Relaxed structures from a DFT study of interstitial H near the interface of SiO2 on Si(110)

They can include metastable forms and reference structures, such as a clean host or a free molecule. Learned potentials proposed many of the starting structures, and made any amorphous part.

A periodic cell (H7O73Si152, charge -1), relaxed in HSE06:
232
Lattice="10.8886 0 0 0 11.5491 0 -0.1241 0.8352 31.0585" pbc="T T T"
Si 1.527 4.096 0.534
Si 7.965 6.093 0.641
Si 1.542 0.324 0.65
Si 7.94 2.162 0.657
Si 2.869 6.042 0.699
Si 1.454 7.906 0.658
Si 2.746 9.869 0.728
Si 2.928 2.217 0.797
Si 8.055 9.93 0.809
Si 6.626 0.221 0.854
Si 6.691 4.138 0.867
Si 6.676 8.034 0.857
Si 0.034 4.118 2.435
Si 0.023 0.296 2.505
Si 9.515 2.199 2.454
Si 9.527 6.045 2.451
Si 0.006 7.962 2.541
Si 9.545 9.908 2.616
Si 4.073 6.043 2.717
Si 4.004 9.885 2.715
Si 5.351 0.255 2.786
Si 4.073 2.22 2.813
Si 5.418 4.131 2.799
Si 5.387 7.994 2.785
Si 1.302 0.281 4.513
Si 8.194 2.196 4.46
Si 1.291 4.129 4.474
Si 8.203 6.046 4.459
Si 1.302 7.965 4.527
Si 6.83 0.27 4.586
Si 2.641 2.209 4.625
Si 6.851 4.126 4.609
Si 2.657 6.045 4.568
Si 6.839 7.97 4.601
Si 2.642 9.897 4.591
Si 8.193 9.899 4.556
Si 9.508 2.195 6.423
Si 10.857 4.126 6.424
Si 9.506 6.051 6.426
Si -0.026 0.274 6.457
Si 5.432 0.275 6.48
Si 4.066 2.203 6.493
Si 5.44 4.123 6.491
Si 4.065 6.043 6.462
Si -0.024 7.969 6.468
Si 5.434 7.969 6.49
Si 4.064 9.896 6.473
Si 9.515 9.896 6.489
Si 1.346 4.122 8.348
Si 1.354 0.271 8.374
Si 6.781 0.271 8.401
Si 2.71 2.199 8.404
Si 8.142 2.197 8.35
Si 6.784 4.122 8.409
Si 2.713 6.044 8.385
Si 8.139 6.05 8.353
Si 1.355 7.969 8.383
Si 6.777 7.971 8.417
Si 2.716 9.894 8.404
Si 8.139 9.894 8.396
Si 4.063 2.195 10.324
Si 9.511 2.193 10.266
Si -0.021 4.124 10.268
Si 5.425 4.121 10.325
Si 4.067 6.046 10.311
Si 9.509 6.051 10.267
Si -0.008 7.969 10.308
Si 5.428 7.971 10.346
Si 4.065 9.892 10.337
Si 9.516 9.89 10.303
Si -0.015 11.816 10.293
Si 5.423 11.818 10.319
Si 2.684 2.192 12.225
Si 8.148 2.19 12.187
Si 1.337 4.128 12.195
Si 6.795 4.122 12.231
Si 2.705 6.049 12.223
Si 8.154 6.05 12.192
Si 1.342 7.972 12.247
Si 8.167 9.89 12.227
Si 1.337 11.808 12.225
Si 6.797 11.805 12.224
Si 6.793 7.978 12.269
Si 2.706 9.893 12.263
Si 4.077 2.175 14.111
Si 9.531 2.185 14.082
Si -0.019 4.118 14.113
Si 5.416 4.107 14.14
Si 4.089 6.064 14.126
Si 9.509 6.056 14.106
Si 5.425 11.813 14.133
Si -0.009 7.97 14.183
Si 5.425 7.988 14.201
Si 4.043 9.895 14.213
Si 9.506 9.882 14.162
Si -0.015 11.807 14.15
Si 1.472 4.098 15.937
Si 8.218 2.191 16.007
Si 6.797 4.086 16.036
Si 8.076 6.048 15.962
Si 2.723 6.061 16.022
Si 8.083 9.894 16.041
Si 6.794 11.845 16.037
Si 2.781 2.155 16.051
Si 1.332 11.84 16.086
Si 1.303 7.96 16.153
Si 6.704 7.98 16.187
Si 2.676 9.89 16.165
Si 0.18 4.183 17.832
Si 9.508 5.93 17.776
Si 9.645 2.319 17.904
Si 9.423 9.95 17.946
Si 4.138 2.171 17.989
Si 5.473 4.098 17.992
Si 4.039 5.966 17.962
Si 10.682 7.948 18.003
Si -0.041 11.808 18.019
Si 5.474 11.787 17.982
Si 5.279 7.931 18.164
Si 3.996 9.976 18.154
O 8.603 2.756 19.101
O 8.586 5.501 19.075
H 3.233 2.182 19.173
O 0.999 4.323 19.263
O 3.107 5.887 19.305
O 8.544 10.09 19.331
O 6.454 11.701 19.295
O 6.387 4.113 19.366
O 0.871 11.596 19.362
O 3.146 10.322 19.526
O 6.08 7.665 19.585
Si 7.972 4.131 19.688
Si 1.907 5.293 20.201
Si 7.44 10.839 20.243
Si 0.3 7.907 20.296
Si 1.776 10.669 20.347
O 1.097 9.251 20.688
O 1.05 6.541 20.754
H 9.87 7.939 20.943
Si 6.106 8.178 21.123
O 6.652 9.7 21.061
O 8.337 4.131 21.228
O 8.095 11.877 21.284
O 2.477 4.455 21.436
O 1.922 11.474 21.709
O 4.631 8.207 21.78
O 7.009 7.205 22.059
O 4.927 3.941 22.317
O 3.076 2.059 22.39
Si 3.337 3.639 22.515
O 6.595 1.994 22.733
Si 8.734 4.605 22.706
Si 7.702 0.826 22.778
O 9.184 6.162 22.78
Si 2.06 0.93 22.978
O 9.969 3.734 23.236
Si 6.073 3.392 23.334
Si 8.113 7.282 23.271
O 0.691 1.697 23.402
Si 4.439 8.357 23.395
O 8.418 8.869 23.425
O 9.011 1.324 23.538
O 7.351 4.365 23.531
O 7.038 11.16 23.564
O 3.258 9.324 23.77
Si 10.21 2.3 23.959
O 2.942 4.046 24.038
O 4.133 6.871 23.993
O 5.854 8.897 23.994
Si 7.239 9.703 24.19
O 2.634 11.727 24.262
O 0.779 9.78 24.737
O 5.35 3.249 24.783
O 7.833 6.843 24.824
Si 2.258 10.182 24.782
Si 3.917 3.796 25.315
Si 3.629 6.693 25.523
O 10.124 2.57 25.563
O 2.031 6.902 25.642
H 10.31 10.98 25.563
O 7.552 9.898 25.757
O 10.277 7.113 25.937
H 9.826 11.472 25.873
O 9 4.875 26.13
O 4.055 5.222 26.062
Si 8.8 6.479 26.074
O 3.287 2.692 26.295
O 2.956 10.053 26.294
H 6.564 12.206 26.253
O 4.39 7.816 26.384
Si 9.471 3.459 26.739
Si 0.817 7.093 26.677
Si 6.759 10.861 26.796
Si 4.074 9.245 27.082
O 5.372 10.171 27.159
O 8.109 7.038 27.428
O 8.169 2.79 27.454
O 1.399 1.344 27.613
Si 2.673 2.319 27.722
O 0.895 5.847 27.712
O 1.033 8.349 27.657
O 10.506 3.646 27.973
O 7.548 10.958 28.204
O 2.204 3.681 28.469
O 9.723 9.467 28.527
O 9.909 12.084 28.451
O 3.764 1.538 28.634
Si 0.825 4.521 28.582
O 3.811 8.813 28.643
Si 7.495 3.355 28.808
O 7.428 4.951 28.765
Si 7.425 6.549 28.791
Si 0.401 9.21 28.832
Si 0.593 12.147 28.785
O 5.969 2.858 28.911
O 5.907 7.1 28.903
Si 8.969 10.846 28.895
O 1.156 10.64 28.957
Si 4.747 7.959 29.637
Si 4.819 2.084 29.715
O 8.333 2.914 30.139
O 8.296 7.003 30.101
O 0.748 1.352 30.216
O 0.59 4.862 30.156
O 0.523 8.523 30.298
O 3.786 6.956 30.481
O 8.826 10.883 30.506
O 5.514 0.912 30.585
O 4.018 3.055 30.735
O 5.499 8.972 30.654
H 3.575 10.713 30.656
H 5.599 5.02 30.805

A periodic cell (H13O146Si304, charge +1), relaxed in HSE06:
463
Lattice="10.8886 11.5491 0 -10.8886 11.5491 0 -0.1241 0.8352 31.0585" pbc="T T T"
Si 1.518 4.097 0.538
Si -2.94 6.073 0.645
Si -9.383 11.87 0.637
Si 7.905 13.707 0.648
Si 1.523 15.659 0.579
Si -2.929 17.629 0.65
Si 2.863 6.048 0.681
Si 1.442 7.909 0.685
Si -8.161 9.874 0.732
Si 1.542 11.874 0.686
Si -2.964 13.713 0.651
Si 2.866 17.608 0.707
Si 1.438 19.457 0.69
Si -2.833 9.93 0.817
Si 2.741 9.866 0.754
Si 8.056 9.929 0.819
Si -7.98 13.756 0.785
Si 2.917 13.771 0.815
Si -4.207 8.031 0.863
Si 6.685 8.031 0.867
Si -4.269 11.766 0.851
Si 6.61 11.755 0.86
Si -4.218 15.685 0.867
Si 6.66 15.681 0.876
Si -1.391 2.199 2.442
Si 0.024 4.116 2.436
Si 0.01 0.3 2.506
Si -1.375 6.037 2.453
Si 0 11.849 2.512
Si -1.389 13.755 2.452
Si 0.02 15.672 2.459
Si -1.374 17.596 2.462
Si -0.011 7.955 2.554
Si -1.351 9.905 2.623
Si -0.01 19.513 2.561
Si -1.35 21.462 2.627
Si 4.065 6.042 2.703
Si -6.894 9.885 2.714
Si 4.006 9.879 2.733
Si 4.074 17.596 2.719
Si -5.503 7.999 2.787
Si 5.387 7.986 2.788
Si -5.545 11.801 2.782
Si 5.347 11.799 2.795
Si -6.834 13.759 2.803
Si 4.072 13.764 2.822
Si -5.49 15.673 2.798
Si 5.406 15.68 2.815
Si 1.284 4.126 4.475
Si -2.696 6.046 4.465
Si 1.294 7.961 4.535
Si -9.596 11.832 4.514
Si 1.295 11.83 4.516
Si -2.707 13.748 4.463
Si 8.188 13.747 4.46
Si 1.288 15.68 4.488
Si -2.7 17.593 4.469
Si 1.296 19.517 4.539
Si 2.651 6.042 4.561
Si -4.056 7.972 4.608
Si 6.832 7.971 4.61
Si -8.254 9.898 4.594
Si -2.706 9.902 4.563
Si 2.631 9.893 4.599
Si 8.184 9.9 4.564
Si -4.069 11.821 4.587
Si 6.826 11.821 4.595
Si -8.255 13.756 4.625
Si 2.632 13.758 4.63
Si -4.053 15.675 4.609
Si 6.846 15.675 4.619
Si 2.652 17.599 4.57
Si -1.386 2.196 6.423
Si -0.038 4.126 6.427
Si -1.388 6.051 6.432
Si -1.388 13.747 6.424
Si -0.04 15.676 6.434
Si -1.39 17.601 6.434
Si -0.032 0.275 6.46
Si 4.057 6.043 6.46
Si -5.463 7.972 6.496
Si -0.033 7.968 6.475
Si 5.424 7.969 6.496
Si -6.831 9.899 6.478
Si -1.379 9.897 6.494
Si 4.057 9.898 6.48
Si -5.465 11.826 6.485
Si -0.035 11.825 6.46
Si 5.424 11.826 6.487
Si -6.83 13.753 6.495
Si 4.06 13.753 6.498
Si -5.458 15.673 6.495
Si 5.433 15.674 6.498
Si 4.06 17.594 6.466
Si -0.033 19.518 6.478
Si -1.38 21.446 6.496
Si 1.341 4.124 8.352
Si 2.706 6.046 8.385
Si -2.756 6.051 8.358
Si -4.116 7.973 8.422
Si 1.349 7.971 8.388
Si 6.771 7.973 8.422
Si -8.18 9.897 8.408
Si -2.756 9.897 8.401
Si 2.708 9.897 8.409
Si 8.132 9.896 8.401
Si -9.54 11.823 8.378
Si -4.114 11.823 8.405
Si 1.348 11.823 8.377
Si 6.776 11.823 8.406
Si -2.754 13.747 8.354
Si 8.136 13.747 8.352
Si -8.185 13.75 8.408
Si 2.703 13.751 8.409
Si -4.11 15.673 8.412
Si 1.341 15.674 8.356
Si 6.779 15.673 8.414
Si -2.757 17.6 8.361
Si 2.707 17.596 8.388
Si 1.349 19.521 8.39
Si -1.381 2.196 10.27
Si -0.026 4.126 10.273
Si 4.062 6.049 10.312
Si -1.383 6.054 10.272
Si -5.467 7.975 10.349
Si -0.015 7.973 10.311
Si 5.421 7.974 10.349
Si -6.828 9.896 10.34
Si -1.377 9.894 10.307
Si 4.061 9.896 10.341
Si -10.909 11.82 10.298
Si -5.471 11.821 10.326
Si -0.022 11.82 10.297
Si 5.418 11.821 10.325
Si -6.83 13.747 10.328
Si -1.382 13.746 10.27
Si 4.059 13.747 10.327
Si -5.47 15.672 10.33
Si -0.027 15.677 10.274
Si 5.419 15.672 10.329
Si -1.384 17.604 10.275
Si 4.064 17.599 10.312
Si -0.015 19.522 10.313
Si -1.377 21.444 10.306
Si 1.333 4.13 12.199
Si -2.739 6.054 12.197
Si 2.699 6.051 12.224
Si 1.339 7.975 12.249
Si -2.726 9.895 12.232
Si 8.162 9.895 12.23
Si -9.555 11.813 12.23
Si -4.095 11.81 12.231
Si 1.333 11.813 12.229
Si 6.794 11.81 12.229
Si -8.208 13.745 12.23
Si -2.745 13.743 12.191
Si 2.679 13.746 12.228
Si 8.145 13.743 12.191
Si -4.096 15.675 12.236
Si 1.333 15.681 12.198
Si 6.793 15.674 12.233
Si -2.74 17.604 12.201
Si 2.699 17.602 12.223
Si -4.097 7.983 12.271
Si 6.791 7.983 12.27
Si -8.188 9.898 12.267
Si 2.7 9.897 12.266
Si 1.339 19.525 12.251
Si -1.363 2.189 14.088
Si -0.023 4.122 14.119
Si -1.383 6.058 14.112
Si 4.087 6.067 14.125
Si -5.466 11.82 14.144
Si 5.422 11.819 14.14
Si -6.814 13.731 14.118
Si -1.362 13.74 14.086
Si 4.075 13.73 14.113
Si -5.475 15.661 14.146
Si -0.024 15.673 14.116
Si 5.413 15.661 14.14
Si -1.384 17.61 14.118
Si 4.088 17.618 14.123
Si -5.467 7.994 14.201
Si -0.016 7.973 14.183
Si 5.42 7.992 14.199
Si -6.845 9.902 14.215
Si -1.384 9.888 14.167
Si 4.043 9.9 14.214
Si -0.02 11.813 14.156
Si -0.015 19.524 14.185
Si -1.384 21.438 14.164
Si -0.017 23.363 14.158
Si 1.47 4.103 15.943
Si 1.471 15.655 15.937
Si -2.814 6.052 15.972
Si 2.725 6.062 16.024
Si -2.81 9.903 16.046
Si 8.078 9.902 16.04
Si 6.786 11.85 16.049
Si -2.675 13.746 16.012
Si 8.212 13.745 16.015
Si -4.097 15.639 16.047
Si 6.793 15.64 16.037
Si -2.816 17.6 15.98
Si 2.723 17.616 16.018
Si 1.307 7.962 16.146
Si -9.553 11.848 16.093
Si 1.337 11.845 16.088
Si -4.1 11.852 16.053
Si -8.105 13.713 16.061
Si 2.779 13.713 16.052
Si 1.307 19.516 16.149
Si -4.182 7.985 16.185
Si 6.705 7.985 16.182
Si -8.212 9.899 16.167
Si 2.673 9.894 16.162
Si 0.179 4.192 17.838
Si -1.383 5.934 17.787
Si 0.178 15.741 17.829
Si -1.384 17.483 17.795
Si -1.246 2.328 17.909
Si -1.467 9.968 17.946
Si -1.242 13.875 17.9
Si -1.468 21.514 17.939
Si 4.044 5.97 17.962
Si -0.213 7.962 17.986
Si -5.417 11.795 18.006
Si -0.038 11.821 18.016
Si 5.456 11.788 17.993
Si -6.751 13.729 18.004
Si 4.131 13.729 17.992
Si -5.409 15.651 18.011
Si 5.469 15.653 17.991
Si 4.043 17.526 17.952
Si -0.211 19.51 17.989
Si -0.041 23.37 18.021
Si 5.28 7.935 18.147
Si -5.607 7.94 18.152
Si -6.896 9.98 18.156
Si 3.983 9.971 18.153
O -2.29 5.507 19.104
O -2.274 14.294 19.119
O 8.607 14.306 19.121
O -2.272 17.046 19.123
H -7.657 13.738 19.19
H 3.226 13.741 19.179
O 0.998 4.338 19.277
O 3.111 5.913 19.312
O 8.544 10.101 19.334
O -4.447 11.708 19.337
O 6.421 11.691 19.324
O 0.997 15.886 19.268
O 3.109 17.466 19.303
O -2.328 10.115 19.352
O -10.032 11.609 19.385
O 0.854 11.613 19.389
O -4.487 15.669 19.389
O 6.383 15.672 19.37
O -7.761 10.297 19.537
O 3.113 10.279 19.539
O -4.806 7.68 19.588
O 6.091 7.669 19.577
Si -2.922 4.134 19.688
Si -2.902 15.669 19.701
Si 1.904 5.322 20.194
Si 7.437 10.84 20.239
Si 1.901 16.874 20.18
Si 0.276 7.912 20.266
Si -9.128 10.664 20.341
Si 1.748 10.654 20.337
Si -3.438 10.852 20.257
Si 0.286 19.469 20.27
O 1.032 9.268 20.749
O 1.061 20.814 20.733
O 1.048 6.568 20.76
O 1.047 18.114 20.759
H -1.044 7.918 20.923
H -1.031 19.483 20.933
Si -4.773 8.19 21.113
Si 6.126 8.175 21.102
O -4.203 9.702 21.097
O 6.683 9.689 21.089
O -2.589 4.127 21.244
O -2.782 11.882 21.324
O 8.086 11.881 21.291
O -2.535 15.635 21.255
O 2.479 16.049 21.434
O 2.478 4.508 21.453
O 1.906 11.438 21.741
O -8.962 11.454 21.731
O -6.251 8.233 21.789
O 4.649 8.211 21.782
O -3.908 7.21 22.09
O -3.891 18.742 22.073
O 3.049 13.638 22.349
O -5.96 15.497 22.339
O 4.932 15.49 22.332
O -7.83 13.644 22.355
Si -7.557 15.225 22.509
Si 3.337 15.222 22.485
Si -2.167 4.591 22.708
Si -2.166 16.132 22.721
O -1.712 6.15 22.801
Si -3.194 12.367 22.808
Si 7.699 12.36 22.783
O 6.594 13.532 22.786
O -4.275 13.553 22.793
O -1.696 17.685 22.797
Si -8.833 12.52 22.934
Si 2.06 12.511 22.93
O -0.942 3.706 23.244
Si -2.795 7.259 23.282
O -0.959 15.251 23.328
Si -2.782 18.798 23.267
O 0.686 1.675 23.431
Si -6.442 8.342 23.39
Si 4.469 8.326 23.384
Si 6.076 14.942 23.351
Si -4.825 14.954 23.365
O -2.453 20.386 23.446
O -2.471 8.853 23.456
O 0.684 13.204 23.452
O -3.542 4.366 23.56
O -3.882 11.147 23.572
O 7.024 11.136 23.558
O -1.883 12.806 23.64
O 9.016 12.813 23.566
O -3.549 15.931 23.556
O 3.249 9.304 23.744
O -7.678 9.287 23.763
Si -0.697 2.28 23.971
O 2.931 4.044 24.044
O 4.103 6.867 23.993
O -5.068 8.908 24.046
O 5.847 8.889 24.034
H 0.412 9.545 23.974
Si -0.691 13.814 24.001
O 2.922 15.593 24.021
O 4.098 18.422 23.999
Si -3.663 9.696 24.199
Si 7.248 9.689 24.188
O -8.213 11.78 24.24
O 2.662 11.771 24.244
H 0.416 20.739 24.437
O 0.796 21.593 24.636
O -3.075 6.835 24.839
O 0.835 9.907 24.752
Si 2.418 10.245 24.754
Si -8.498 10.271 24.752
O -5.551 14.815 24.814
O 5.332 14.815 24.802
O -3.057 18.367 24.829
Si -6.998 15.341 25.331
Si 3.898 15.368 25.292
Si 3.591 6.687 25.522
Si 3.593 18.256 25.53
O -0.789 2.526 25.578
O 1.991 6.927 25.625
O 1.989 18.491 25.647
O 7.619 9.908 25.744
O -0.671 14.029 25.654
O -3.293 9.929 25.754
O -0.628 7.121 25.938
O -0.61 18.695 25.917
O -1.867 4.859 26.127
O 4.007 5.227 26.077
Si -2.105 6.455 26.084
O -1.799 16.411 26.113
O 3.989 16.78 26.072
Si -2.083 18.014 26.071
O -8.005 10.038 26.283
O 2.901 10.063 26.291
H 6.695 12.241 26.255
H -4.242 12.256 26.257
O -7.63 14.231 26.3
O 3.236 14.249 26.271
O -6.54 7.84 26.376
O 4.342 7.841 26.357
Si -1.444 3.43 26.749
Si 0.793 7.032 26.699
Si 0.792 18.607 26.721
Si -4.125 10.892 26.769
Si 6.8 10.875 26.766
H 0.7 13.176 26.801
Si -1.422 14.996 26.766
O -5.566 10.252 26.996
O 5.34 10.254 26.961
Si -6.822 9.274 27.074
Si 4.09 9.271 27.061
O -2.788 7.01 27.436
O -2.738 14.341 27.438
O 8.116 14.334 27.43
O -2.758 18.557 27.428
O 1.316 12.917 27.529
O -9.511 12.852 27.597
O 0.88 5.779 27.692
O 1.021 8.31 27.657
Si -8.24 13.833 27.729
Si 2.719 13.931 27.731
O 0.845 17.339 27.702
O 1.008 19.872 27.678
O -0.42 3.603 27.992
O -0.377 15.125 28.003
O -3.385 10.912 28.208
O 7.503 10.873 28.217
O 9.879 12.024 28.377
O -1.004 12.05 28.393
O 2.17 3.635 28.485
O -1.171 9.462 28.494
O 2.172 15.222 28.482
O -1.193 20.974 28.536
Si 0.792 4.47 28.604
O -7.047 8.891 28.632
O 3.871 8.899 28.622
O -7.143 13.047 28.624
O 3.673 13.029 28.637
Si 0.781 16.056 28.637
O -3.594 4.929 28.712
O -3.51 16.492 28.712
Si -3.513 6.526 28.788
Si 0.387 9.179 28.829
Si -10.334 12.12 28.773
Si 0.526 12.089 28.848
O 5.888 14.337 28.837
Si -3.44 14.9 28.8
Si 7.411 14.885 28.778
Si -3.48 18.09 28.791
O -5.011 7.134 28.871
O 1.161 10.628 28.86
Si -1.964 10.808 28.897
Si 8.94 10.808 28.901
O -4.953 14.38 28.871
O -4.986 18.681 28.865
Si 0.371 20.734 28.871
O 1.125 22.163 28.942
Si -6.15 7.991 29.643
Si 4.758 7.987 29.634
Si -6.091 13.608 29.709
Si 4.779 13.588 29.723
O -2.626 6.948 30.089
O -2.583 14.467 30.115
O 8.247 14.46 30.106
O -2.605 18.518 30.096
O 0.563 4.857 30.158
O -10.202 12.874 30.199
O 0.789 12.904 30.182
O 0.569 16.405 30.186
O 0.509 8.562 30.305
O 0.506 20.047 30.322
O 3.75 7.001 30.429
O 3.741 18.548 30.445
O -2.05 10.89 30.494
O 8.821 10.893 30.501
H -7.346 10.707 30.648
O -5.37 12.447 30.568
O 5.483 12.43 30.583
O -5.384 8.986 30.654
O 5.513 8.981 30.654
H 3.537 10.713 30.653
O -6.891 14.586 30.714
O 3.963 14.58 30.693
H -5.296 16.574 30.79
H 5.566 16.569 30.812
